Relaxed structures from a DFT study of interstitial H in amorphous InGaZnO4

They can include metastable forms and reference structures, such as a clean host or a free molecule. Learned potentials proposed many of the starting structures, and made any amorphous part.

A periodic cell (Ga24HIn24O96Zn24, charge +1), relaxed in HSE06:
169
Lattice="12.9229 0 0 0 12.9229 0 0 0 12.9229" pbc="T T T"
O 1.787 6.867 0.01
O 5.755 0.768 0.101
Ga 11.219 1.94 0.07
O 9.75 3.014 0.111
Ga 12.853 10.811 0.113
Ga 7.074 5.075 0.181
O 8.631 8.524 0.324
O 8.924 5.562 0.579
H 11.855 8.627 0.597
In 3.77 0.493 0.683
O 1.562 4.026 0.662
O 11.586 9.561 0.728
O 10.858 0.169 0.859
O 6.407 10.484 0.993
Ga 9.665 7.188 1.066
Ga 3.355 4.19 1.183
O 8.093 0.019 1.284
O 4.728 8.114 1.315
In 6.797 8.447 1.25
O 3.392 11.082 1.303
O 0.368 11.748 1.55
Ga 0.1 0.655 1.682
O 12.092 2.315 1.7
O 6.991 3.907 1.666
Zn 6.595 1.082 1.84
O 2.009 0.875 1.931
In 9.207 3.953 1.943
Ga 1.784 6.923 1.875
In 12.839 4.321 1.985
Ga 5.109 11.066 2.089
O 3.229 5.839 2.197
Ga 9.621 12.851 2.234
Zn 2.082 11.785 2.543
O 4.958 12.848 2.476
O 10.499 7.665 2.599
O 2.241 8.517 2.701
Zn 10.874 9.572 2.733
O 3.655 3.292 2.776
O 7.251 7.205 2.786
O 0.393 6.237 2.857
O 10.976 4.462 2.953
Ga 4.064 8.399 2.973
O 10.128 11.333 3.121
O 9.583 1.396 3.387
O 4.908 9.959 3.506
O 12.61 0.621 3.558
Ga 6.76 3.696 3.553
O 6.52 1.842 3.651
In 2.138 2.168 3.683
Zn 3.857 5.01 3.844
Zn 11.166 6.296 3.808
In 11.421 2.339 3.859
O 0.486 3.361 3.882
O 8.504 4.208 3.896
O 12.288 9.807 4.139
Zn 1.33 9.376 4.196
Zn 5.042 0.639 4.328
O 5.72 4.949 4.308
Ga 6.354 6.689 4.255
O 1.692 11.293 4.304
O 4.616 7.43 4.415
O 7.988 9.782 4.712
In 12.511 11.886 4.693
Zn 8.146 1.301 4.756
Zn 0.993 6.304 4.797
Zn 9.202 11.264 4.823
O 3.234 1.011 4.871
Zn 6.042 10.202 5.039
O 2.748 5.507 5.391
O 10.305 7.6 5.419
O 12.228 5.668 5.486
O 1.542 8.028 5.6
Ga 8.602 8.326 5.626
O 5.067 12.056 5.596
Zn 9.268 3.924 5.652
Zn 11.59 8.985 5.705
O 7.176 7.164 5.832
O 8.113 12.571 5.849
O 11.067 2.896 5.857
Zn 12.865 3.856 5.922
Zn 3.415 7.376 5.912
O 7.799 2.719 6.002
O 10.835 11.738 6.025
In 2.782 12.243 5.981
O 1.722 3.053 6.431
O 0.635 12.773 6.444
Zn 10.936 6.221 6.828
Ga 2.846 4.43 6.88
O 5.896 9.844 6.942
O 2.523 10.444 6.927
Zn 6.44 12.041 6.938
Zn 1.249 9.078 7.261
O 12.305 9.633 7.343
O 4.513 3.849 7.398
O 9.72 4.789 7.422
O 8.674 8.782 7.433
In 9.357 12.431 7.568
Ga 7.641 2.23 7.708
O 4.036 7.784 7.713
Zn 4.138 9.894 7.695
In 1.002 1.599 7.784
In 6.625 8.081 7.758
In 12.321 11.712 7.798
O 2.941 0.647 7.876
O 6.238 1.045 7.946
O 12.748 3.506 8.148
O 9.256 1.474 8.194
In 10.838 2.793 8.168
O 2.183 5.493 8.274
In 4.431 2.021 8.367
O 11.303 7.233 8.385
O 12.048 0.868 8.565
In 10.357 9.115 8.602
O 7.557 11.833 8.646
Zn 5.803 4.699 8.667
O 6.977 6.262 8.827
O 10.473 11.223 8.806
O 7.458 3.636 8.866
Ga 8.712 5.02 8.983
Ga 2.889 7.074 8.957
O 1.361 8.188 9.134
Zn 0.725 4.671 9.299
O 4.058 10.883 9.376
O 0.842 11.687 9.479
Ga 12.584 7.488 9.637
Ga 6.457 0.024 9.746
O 6.243 8.783 9.809
In 2.884 12.571 9.823
O 10.107 3.777 10.014
O 4.743 0.81 10.1
O 1.528 1.452 10.09
O 4.71 3.587 10.05
Zn 8.07 10.632 10.116
O 8.946 8.914 10.241
Zn 0.622 9.997 10.339
O 11.844 9.019 10.379
In 12.627 0.369 10.531
O 9.05 6.055 10.477
O 3.734 6.541 10.5
O 12.74 5.932 10.568
Ga 5.185 10.08 10.55
In 7.477 7.362 10.721
O 7.379 1.209 10.788
O 1.843 4.328 10.971
Ga 3.672 4.746 10.965
O 6.403 11.425 11.001
In 8.799 2.599 11.132
O 10.554 1.112 11.288
In 5.617 2.273 11.589
In 10.644 5.4 11.62
O 11.92 11.606 11.668
O 7.101 3.779 11.809
O 4.092 9.3 11.811
In 10.176 9.186 11.889
O 9.074 11.125 11.892
O 2.927 12.307 11.93
In 1.71 2.448 11.971
Ga 10.287 12.401 12.124
Ga 0.825 5.452 12.208
O 1.267 9.915 12.188
O 0.067 1.314 12.474
O 6.445 6.762 12.469
In 4.081 7.215 12.523
Ga 2.953 10.549 12.519
O 10.902 7.288 12.563
O 3.626 2.443 12.723
O 4.261 5.049 12.695
O 12.167 4.691 12.832
Zn 7.187 11.911 12.808

A periodic cell (Ga24HIn24O96Zn24, charge +1), relaxed in r2SCAN:
169
Lattice="12.9229 0 0 0 12.9229 0 0 0 12.9229" pbc="T T T"
O 5.769 0.713 0.113
Ga 11.213 1.925 0.056
O 9.688 2.912 0.113
O 8.511 8.316 0.084
Ga 7.009 5.006 0.227
Ga 12.654 10.825 0.329
O 1.571 4.082 0.648
O 8.82 5.479 0.638
In 3.774 0.478 0.705
O 10.885 0.129 0.843
O 11.271 9.794 0.76
Ga 9.663 7.077 0.987
O 6.473 10.473 1.013
Ga 3.361 4.175 1.185
O 4.707 8.203 1.294
In 6.802 8.424 1.28
O 3.438 11.104 1.324
O 8.08 12.909 1.371
O 0.463 11.798 1.595
Ga 0.17 0.719 1.684
O 12.079 2.332 1.69
O 6.896 3.782 1.685
Ga 1.763 6.952 1.848
Zn 6.603 1.119 1.855
In 12.799 4.359 1.946
O 2.058 0.924 1.97
In 9.167 3.849 1.954
O 3.241 5.893 2.12
Ga 5.178 11.074 2.11
Ga 9.654 12.862 2.245
O 4.985 12.848 2.508
O 10.36 7.64 2.563
O 2.225 8.561 2.649
Zn 2.167 11.848 2.61
Zn 10.857 9.536 2.661
O 3.643 3.337 2.81
O 0.375 6.269 2.828
O 7.225 7.173 2.802
O 10.938 4.476 2.941
Ga 4.046 8.43 2.964
O 10.264 11.419 3.225
O 9.576 1.464 3.352
O 4.914 9.971 3.531
O 12.675 0.685 3.572
Ga 6.711 3.685 3.587
O 6.524 1.824 3.699
In 2.127 2.224 3.785
Zn 3.839 5.089 3.804
Zn 11.057 6.307 3.796
In 11.431 2.379 3.862
O 0.468 3.439 3.869
O 8.457 4.231 3.902
O 12.265 9.745 4.09
Zn 1.306 9.361 4.168
O 5.682 4.95 4.348
Ga 6.333 6.686 4.281
O 1.661 11.265 4.304
Zn 5.078 0.62 4.364
O 4.576 7.413 4.384
In 12.423 11.861 4.57
O 7.984 9.81 4.702
O 3.255 0.965 4.844
Zn 8.166 1.303 4.77
Zn 0.963 6.307 4.758
Zn 9.207 11.277 4.852
Zn 6.045 10.218 5.066
O 2.729 5.518 5.366
O 10.274 7.596 5.403
O 12.192 5.697 5.456
Zn 9.254 3.946 5.635
O 1.545 8.02 5.568
Ga 8.579 8.347 5.635
O 5.087 12.039 5.624
Zn 11.591 8.957 5.682
O 7.148 7.193 5.843
O 11.047 2.937 5.865
Zn 12.865 3.903 5.911
Zn 3.408 7.38 5.906
O 8.134 12.589 5.886
O 7.807 2.72 6.026
O 10.841 11.735 6.042
In 2.765 12.216 5.967
O 1.754 3.018 6.298
O 0.638 12.791 6.376
Ga 2.898 4.377 6.803
Zn 10.925 6.233 6.819
O 2.512 10.428 6.949
O 5.927 9.866 6.983
Zn 6.467 12.015 6.972
O 4.561 3.762 7.311
Zn 1.253 9.044 7.251
O 12.304 9.607 7.325
O 9.678 4.821 7.416
O 8.67 8.777 7.451
In 9.393 12.44 7.62
In 1.015 1.606 7.707
Ga 7.656 2.211 7.731
O 4.124 7.764 7.682
Zn 4.146 9.899 7.676
In 12.352 11.722 7.722
In 6.599 8.073 7.817
O 2.937 0.61 7.862
O 6.263 1.004 7.976
O 12.796 3.559 8.051
In 10.853 2.841 8.164
O 9.274 1.487 8.254
O 2.312 5.386 8.265
In 4.436 1.972 8.367
O 11.304 7.21 8.395
O 12.058 0.912 8.503
Zn 5.763 4.64 8.623
In 10.38 9.115 8.592
O 6.902 6.201 8.722
O 7.604 11.799 8.682
Ga 8.522 5.168 8.838
O 7.481 3.604 8.922
Ga 2.967 7.013 8.905
O 10.563 11.234 8.852
O 1.429 8.066 8.997
Zn 0.792 4.647 9.265
O 4.117 10.877 9.361
O 0.849 11.751 9.455
Ga 12.677 7.485 9.558
In 2.889 12.543 9.82
Ga 6.473 12.909 9.772
O 6.309 8.723 9.92
O 4.701 3.544 10.009
O 4.741 0.768 10.128
O 1.553 1.501 10.071
O 10.3 3.698 10.087
Zn 8.111 10.62 10.166
O 9.056 8.938 10.269
O 8.976 5.983 10.424
O 11.905 8.948 10.403
Zn 0.248 10.303 10.447
In 12.624 0.475 10.496
O 12.783 5.924 10.51
O 3.773 6.531 10.487
Ga 5.204 10.046 10.56
O 7.401 1.174 10.815
Ga 3.695 4.734 10.926
O 1.86 4.35 10.959
In 7.633 7.452 10.984
O 6.406 11.398 11.034
In 8.787 2.643 11.062
O 10.61 1.065 11.259
In 10.727 5.357 11.416
In 5.618 2.238 11.6
O 12.046 11.595 11.661
O 7.064 3.757 11.809
O 4.022 9.275 11.774
O 9.06 11.142 11.904
O 2.815 12.248 11.935
In 1.718 2.477 11.972
In 10.276 9.144 11.965
Ga 10.331 12.359 12.099
Ga 0.822 5.475 12.186
O 1.191 9.786 12.386
O 0.096 1.315 12.499
O 6.364 6.698 12.529
In 4.159 7.178 12.524
O 10.856 7.158 12.48
H 1.202 8.8 12.524
Ga 2.977 10.535 12.568
O 3.639 2.424 12.739
O 4.25 5.011 12.676
O 12.176 4.651 12.774
Zn 7.231 11.929 12.82
O 1.693 7.003 12.883

A periodic cell (Ga24HIn24O96Zn24, charge +1), relaxed in HSE06:
169
Lattice="12.9229 0 0 0 12.9229 0 0 0 12.9229" pbc="T T T"
O 5.746 0.733 0.109
Ga 11.214 1.919 0.065
O 9.683 2.889 0.145
O 8.507 8.321 0.087
Ga 7.028 5.006 0.219
Ga 12.682 10.798 0.314
O 1.553 4.092 0.649
O 8.83 5.485 0.636
In 3.765 0.482 0.691
O 11.297 9.777 0.738
O 10.904 0.123 0.858
Ga 9.672 7.082 0.973
O 6.477 10.473 1.034
Ga 3.335 4.206 1.188
O 8.092 0.008 1.338
O 4.733 8.171 1.289
In 6.817 8.439 1.303
O 3.441 11.096 1.317
O 0.486 11.791 1.56
Ga 0.155 0.697 1.682
O 12.089 2.323 1.69
O 6.917 3.807 1.684
Zn 6.6 1.106 1.846
Ga 1.747 6.952 1.845
In 12.796 4.344 1.948
O 2.051 0.915 1.965
In 9.176 3.872 1.952
O 3.221 5.9 2.133
Ga 5.168 11.071 2.114
Ga 9.649 12.851 2.239
O 10.381 7.634 2.543
O 4.973 12.844 2.495
O 2.23 8.552 2.647
Zn 10.857 9.544 2.647
Zn 2.164 11.844 2.601
O 3.625 3.35 2.797
O 0.374 6.251 2.835
O 7.235 7.206 2.822
O 10.946 4.461 2.937
Ga 4.049 8.411 2.949
O 10.19 11.376 3.187
O 9.588 1.425 3.371
O 4.918 9.951 3.518
O 12.632 0.644 3.553
Ga 6.726 3.682 3.577
O 6.517 1.825 3.688
In 2.137 2.216 3.748
Zn 3.846 5.092 3.811
Zn 11.089 6.305 3.778
In 11.428 2.356 3.854
O 0.468 3.396 3.861
O 8.474 4.195 3.898
O 12.268 9.78 4.092
Zn 1.306 9.367 4.158
O 5.699 4.953 4.322
Ga 6.334 6.692 4.283
O 1.676 11.275 4.309
Zn 5.06 0.62 4.353
O 4.572 7.403 4.375
In 12.462 11.868 4.62
O 7.977 9.81 4.733
O 3.236 0.975 4.847
Zn 8.16 1.307 4.766
Zn 0.965 6.307 4.773
Zn 9.2 11.281 4.841
Zn 6.033 10.208 5.072
O 2.729 5.506 5.377
O 10.281 7.617 5.403
O 12.194 5.688 5.46
Zn 9.264 3.916 5.645
O 1.545 8.029 5.564
Ga 8.58 8.344 5.639
O 5.081 12.041 5.621
Zn 11.588 8.988 5.681
O 7.144 7.203 5.841
O 11.051 2.917 5.854
Zn 12.845 3.882 5.91
Zn 3.405 7.374 5.902
O 8.137 12.589 5.887
O 7.801 2.714 6.029
O 10.849 11.742 6.037
In 2.767 12.226 5.974
O 1.724 3.023 6.342
O 0.638 12.784 6.397
Ga 2.877 4.372 6.819
Zn 10.917 6.242 6.814
O 5.922 9.861 6.994
O 2.523 10.45 6.956
Zn 6.469 12.026 6.965
Zn 1.259 9.063 7.246
O 4.53 3.747 7.328
O 12.311 9.633 7.324
O 9.683 4.817 7.427
O 8.677 8.755 7.459
In 9.392 12.449 7.602
In 1.007 1.601 7.729
Ga 7.654 2.213 7.732
O 4.094 7.77 7.684
Zn 4.142 9.895 7.699
In 12.343 11.73 7.741
In 6.616 8.083 7.82
O 2.931 0.621 7.876
O 6.259 1.012 7.978
O 12.769 3.541 8.083
O 9.282 1.491 8.225
In 10.843 2.844 8.193
O 2.3 5.391 8.274
In 4.435 1.967 8.374
O 11.313 7.238 8.378
O 12.065 0.902 8.525
Zn 5.75 4.634 8.617
In 10.377 9.118 8.591
O 6.887 6.199 8.678
O 7.612 11.822 8.681
Ga 8.495 5.178 8.819
O 10.54 11.229 8.826
O 7.469 3.612 8.902
Ga 2.951 7.018 8.909
O 1.418 8.072 8.998
Zn 0.779 4.652 9.267
O 4.122 10.877 9.384
O 0.853 11.755 9.46
Ga 12.668 7.498 9.555
In 2.894 12.542 9.822
Ga 6.482 12.919 9.774
O 6.316 8.705 9.927
O 4.684 3.549 10.025
O 4.747 0.768 10.121
O 1.554 1.495 10.084
O 10.284 3.682 10.122
Zn 8.154 10.659 10.166
O 9.063 8.954 10.273
O 8.968 5.992 10.401
O 11.901 8.961 10.396
Zn 0.268 10.297 10.448
In 12.638 0.475 10.509
O 12.765 5.935 10.504
O 3.752 6.532 10.493
Ga 5.231 10.046 10.558
O 7.394 1.199 10.804
Ga 3.671 4.737 10.934
O 1.838 4.357 10.97
In 7.658 7.471 10.997
O 6.431 11.399 11.029
In 8.783 2.643 11.109
O 10.623 1.057 11.279
In 10.725 5.366 11.391
In 5.607 2.241 11.593
O 12.072 11.597 11.665
O 7.061 3.744 11.82
O 4.06 9.279 11.785
O 9.095 11.143 11.911
O 2.837 12.237 11.93
In 1.709 2.488 11.972
In 10.283 9.147 11.96
Ga 10.365 12.353 12.117
Ga 0.798 5.487 12.19
O 10.829 7.161 12.445
O 1.219 9.763 12.377
O 0.097 1.33 12.493
O 6.383 6.684 12.509
In 4.21 7.182 12.501
H 1.232 8.779 12.52
Ga 2.996 10.529 12.562
O 3.619 2.422 12.728
O 4.223 5.028 12.678
O 12.155 4.675 12.779
Zn 7.245 11.909 12.826
O 1.652 7.011 12.893

A periodic cell (Ga24HIn24O96Zn24, charge -1), relaxed in r2SCAN:
169
Lattice="12.9229 0 0 0 12.9229 0 0 0 12.9229" pbc="T T T"
O 5.787 0.789 0.118
Ga 11.214 1.925 0.081
O 9.709 2.947 0.133
O 8.553 8.361 0.133
Ga 7.021 5.047 0.215
Ga 12.725 10.807 0.28
O 8.839 5.516 0.637
In 3.795 0.499 0.701
O 1.57 4.024 0.678
O 11.258 9.873 0.74
O 10.854 0.156 0.86
Ga 9.673 7.122 1.012
O 6.465 10.453 1.04
Ga 3.37 4.173 1.174
In 6.786 8.389 1.217
O 4.686 8.186 1.271
O 3.413 11.123 1.298
O 8.076 12.889 1.39
Ga 0.159 0.707 1.706
O 12.078 2.328 1.715
O 6.925 3.816 1.682
O 0.384 11.787 1.655
Ga 1.762 6.94 1.839
Zn 6.604 1.11 1.853
O 2.05 0.91 1.974
In 9.179 3.911 1.958
In 12.819 4.353 1.959
Ga 5.137 11.051 2.094
O 3.222 5.857 2.165
Ga 9.65 12.848 2.263
O 4.991 12.833 2.502
O 10.396 7.657 2.591
Zn 10.928 9.551 2.63
Zn 2.136 11.811 2.588
O 7.231 7.122 2.734
O 2.22 8.534 2.666
O 3.674 3.291 2.785
O 0.368 6.277 2.843
O 10.956 4.494 2.951
Ga 4.04 8.398 2.952
O 10.233 11.39 3.225
O 9.589 1.428 3.392
O 4.834 9.975 3.526
O 12.673 0.697 3.606
Ga 6.728 3.662 3.578
O 6.53 1.806 3.696
In 2.133 2.222 3.772
Zn 3.864 5.03 3.806
Zn 11.158 6.358 3.793
In 11.426 2.392 3.872
O 0.475 3.439 3.88
O 8.471 4.209 3.915
O 12.315 9.745 4.085
Ga 6.383 6.658 4.246
Zn 1.342 9.347 4.213
O 5.707 4.927 4.34
O 4.642 7.396 4.344
O 1.694 11.267 4.321
Zn 5.064 0.605 4.353
In 12.455 11.856 4.573
O 7.879 9.792 4.731
Zn 8.173 1.286 4.784
Zn 1.004 6.341 4.781
Zn 9.139 11.231 4.812
O 3.252 0.977 4.863
Zn 5.934 10.18 5.094
O 2.71 5.449 5.32
O 10.283 7.72 5.45
O 12.208 5.739 5.462
O 1.729 8.008 5.586
O 5.072 12.033 5.634
Zn 9.228 3.963 5.672
Ga 8.55 8.366 5.682
Zn 11.419 9.259 5.717
O 7.205 7.114 5.824
O 11.056 2.949 5.871
Zn 12.868 3.931 5.928
Zn 3.55 7.238 5.915
O 8.134 12.559 5.886
O 7.808 2.695 6.028
O 10.841 11.491 6.006
In 2.753 12.233 5.999
O 1.729 3.047 6.34
O 0.595 12.789 6.39
Ga 2.894 4.417 6.841
Zn 10.907 6.298 6.8
O 5.703 9.718 6.956
O 2.442 10.492 7.045
Zn 6.413 12.023 6.996
Zn 1.258 8.99 7.243
O 4.567 3.765 7.254
O 9.687 4.835 7.411
O 12.326 9.583 7.375
O 4.503 6.889 7.546
O 8.588 8.837 7.482
In 9.346 12.383 7.629
In 0.986 1.629 7.731
Ga 7.622 2.204 7.744
In 6.483 7.974 7.772
In 12.384 11.676 7.777
O 2.92 0.672 7.869
Zn 4.03 9.933 7.873
O 6.225 0.993 7.962
In 10.832 2.82 8.149
O 12.763 3.563 8.093
O 9.254 1.456 8.216
O 2.316 5.411 8.296
In 4.443 2.041 8.376
O 11.226 7.179 8.44
O 12.039 0.893 8.519
Zn 5.715 4.818 8.498
In 10.347 9.099 8.61
O 7.532 11.772 8.674
O 7.4 3.654 8.832
O 10.543 11.229 8.837
Ga 8.603 5.086 8.933
O 7.016 6.258 8.873
Ga 3.122 7.11 8.855
O 1.377 7.95 8.915
H 3.667 8.735 9.003
Zn 0.803 4.701 9.252
O 4.369 11.225 9.317
O 0.862 11.735 9.49
Ga 12.646 7.479 9.554
In 2.876 12.635 9.84
Ga 6.379 12.886 9.786
O 6.325 8.831 9.889
O 4.721 3.625 9.976
O 10.166 3.73 10.016
O 1.504 1.513 10.083
O 4.715 0.887 10.157
Zn 8.022 10.558 10.162
O 9.044 8.921 10.294
O 11.887 8.977 10.363
In 12.602 0.438 10.515
O 12.747 5.915 10.53
O 9.02 5.986 10.496
O 3.776 6.537 10.506
Ga 5.171 10.108 10.545
Zn 0.373 10.232 10.537
O 7.363 1.208 10.739
Ga 3.691 4.754 10.929
In 7.574 7.417 10.856
O 1.858 4.333 10.969
In 8.796 2.592 11.111
O 6.4 11.43 11.091
O 10.573 1.09 11.285
In 10.728 5.368 11.473
In 5.618 2.3 11.581
O 11.986 11.626 11.65
O 7.103 3.778 11.815
O 4.005 9.361 11.754
O 9.028 11.155 11.892
O 2.875 12.34 11.94
In 1.708 2.466 11.99
In 10.296 9.142 11.962
Ga 10.313 12.351 12.124
Ga 0.826 5.454 12.173
O 1.174 9.947 12.314
O 0.082 1.304 12.519
O 6.376 6.733 12.495
In 4.072 7.222 12.489
O 10.905 7.172 12.535
Ga 2.872 10.578 12.539
O 3.636 2.446 12.736
O 4.275 5.02 12.686
O 12.187 4.607 12.774
Zn 7.265 11.878 12.844
O 1.785 6.867 12.899

A periodic cell (Ga24HIn24O96Zn24, charge -1), relaxed in HSE06:
169
Lattice="12.9229 0 0 0 12.9229 0 0 0 12.9229" pbc="T T T"
O 5.75 0.858 0.123
Ga 11.206 1.903 0.091
O 9.703 2.92 0.163
Ga 7.056 5.059 0.203
O 8.581 8.388 0.195
Ga 12.738 10.794 0.261
O 8.867 5.524 0.631
In 3.787 0.517 0.689
O 1.555 4.036 0.678
O 11.281 9.858 0.719
O 10.86 0.136 0.862
Ga 9.7 7.129 1.012
O 6.461 10.423 1.057
Ga 3.354 4.182 1.167
In 6.8 8.369 1.225
O 4.708 8.145 1.27
O 3.412 11.113 1.294
O 8.084 12.885 1.352
O 0.41 11.786 1.615
Ga 0.151 0.689 1.712
O 12.085 2.308 1.714
O 6.952 3.855 1.675
Zn 6.607 1.083 1.838
Ga 1.761 6.927 1.844
O 2.045 0.907 1.974
In 9.191 3.934 1.95
In 12.82 4.327 1.957
Ga 5.126 11.037 2.088
O 3.217 5.85 2.169
Ga 9.643 12.821 2.255
O 4.987 12.819 2.482
O 10.442 7.64 2.586
Zn 10.929 9.555 2.618
Zn 2.137 11.811 2.58
O 2.228 8.515 2.669
O 3.662 3.298 2.774
O 0.379 6.245 2.846
O 7.242 7.138 2.758
O 10.97 4.463 2.942
Ga 4.048 8.38 2.942
O 10.149 11.334 3.187
O 9.601 1.375 3.407
O 4.834 9.957 3.516
O 12.629 0.653 3.59
Ga 6.746 3.658 3.558
O 6.53 1.804 3.676
In 2.147 2.218 3.742
Zn 3.877 5.029 3.806
Zn 11.207 6.335 3.766
In 11.419 2.362 3.866
O 0.474 3.39 3.872
O 8.494 4.165 3.904
O 12.323 9.777 4.086
Zn 1.345 9.35 4.203
Zn 5.048 0.605 4.331
O 5.728 4.919 4.322
Ga 6.387 6.655 4.254
O 4.642 7.378 4.336
O 1.71 11.276 4.324
In 12.499 11.858 4.623
Zn 8.17 1.291 4.777
Zn 1.011 6.337 4.796
O 7.865 9.797 4.776
Zn 9.127 11.235 4.81
O 3.237 0.982 4.86
Zn 5.916 10.181 5.101
O 2.714 5.435 5.326
O 12.208 5.733 5.461
O 10.275 7.758 5.474
O 1.726 8.012 5.583
O 5.068 12.044 5.631
Zn 9.24 3.937 5.676
Ga 8.54 8.372 5.71
Zn 11.41 9.3 5.716
O 7.198 7.116 5.834
O 11.06 2.929 5.86
Zn 12.85 3.911 5.922
Zn 3.547 7.232 5.905
O 8.14 12.565 5.898
O 7.807 2.691 6.026
O 10.85 11.5 5.992
In 2.759 12.243 6.006
O 1.705 3.054 6.378
O 0.599 12.786 6.411
Zn 10.9 6.319 6.79
Ga 2.878 4.416 6.855
O 5.684 9.711 6.96
O 2.459 10.502 7.03
Zn 6.413 12.068 6.989
Zn 1.259 9.01 7.237
O 4.542 3.761 7.279
O 9.696 4.835 7.415
O 12.333 9.612 7.374
O 8.574 8.821 7.513
O 4.481 6.913 7.553
In 9.334 12.394 7.631
Ga 7.623 2.211 7.74
In 0.983 1.629 7.75
In 6.462 7.979 7.765
In 12.375 11.685 7.793
O 2.917 0.688 7.883
Zn 4.027 9.947 7.894
O 6.225 1.011 7.965
O 12.745 3.547 8.12
O 9.26 1.466 8.192
In 10.828 2.823 8.17
O 2.306 5.419 8.302
In 4.446 2.039 8.383
O 11.237 7.207 8.426
O 12.045 0.888 8.534
Zn 5.706 4.815 8.506
In 10.334 9.096 8.617
O 7.527 11.795 8.682
O 7.391 3.673 8.8
O 10.522 11.222 8.804
Ga 8.593 5.092 8.915
O 7.005 6.271 8.871
Ga 3.112 7.118 8.866
O 1.373 7.959 8.909
H 3.664 8.744 9.043
Zn 0.791 4.709 9.251
O 4.348 11.226 9.351
Ga 12.644 7.499 9.549
O 0.863 11.75 9.489
Ga 6.392 12.897 9.811
O 6.332 8.845 9.888
In 2.877 12.651 9.851
O 4.708 3.63 9.993
O 10.161 3.715 10.04
O 1.505 1.514 10.093
Zn 8.007 10.54 10.14
O 4.725 0.894 10.152
O 9.037 8.908 10.305
O 11.879 8.991 10.356
In 12.61 0.446 10.521
O 12.741 5.934 10.523
O 9.025 5.985 10.471
O 3.766 6.539 10.514
Zn 0.375 10.238 10.526
Ga 5.175 10.112 10.557
O 7.359 1.246 10.727
In 7.564 7.399 10.81
Ga 3.672 4.758 10.938
O 1.841 4.345 10.977
O 6.413 11.43 11.1
In 8.801 2.594 11.15
O 10.568 1.081 11.299
In 10.734 5.383 11.449
In 5.616 2.322 11.574
O 12.004 11.639 11.644
O 7.111 3.783 11.814
O 4.024 9.364 11.774
O 9.057 11.14 11.877
O 2.893 12.344 11.943
In 1.688 2.484 11.987
In 10.285 9.136 11.964
Ga 10.332 12.341 12.123
Ga 0.81 5.47 12.174
O 1.189 9.954 12.291
O 0.072 1.324 12.501
O 6.411 6.736 12.476
In 4.072 7.223 12.487
O 10.894 7.175 12.509
Ga 2.881 10.583 12.534
O 3.6 2.463 12.729
O 4.259 5.036 12.686
O 12.175 4.636 12.775
O 1.779 6.867 12.908
Zn 7.328 11.781 12.859
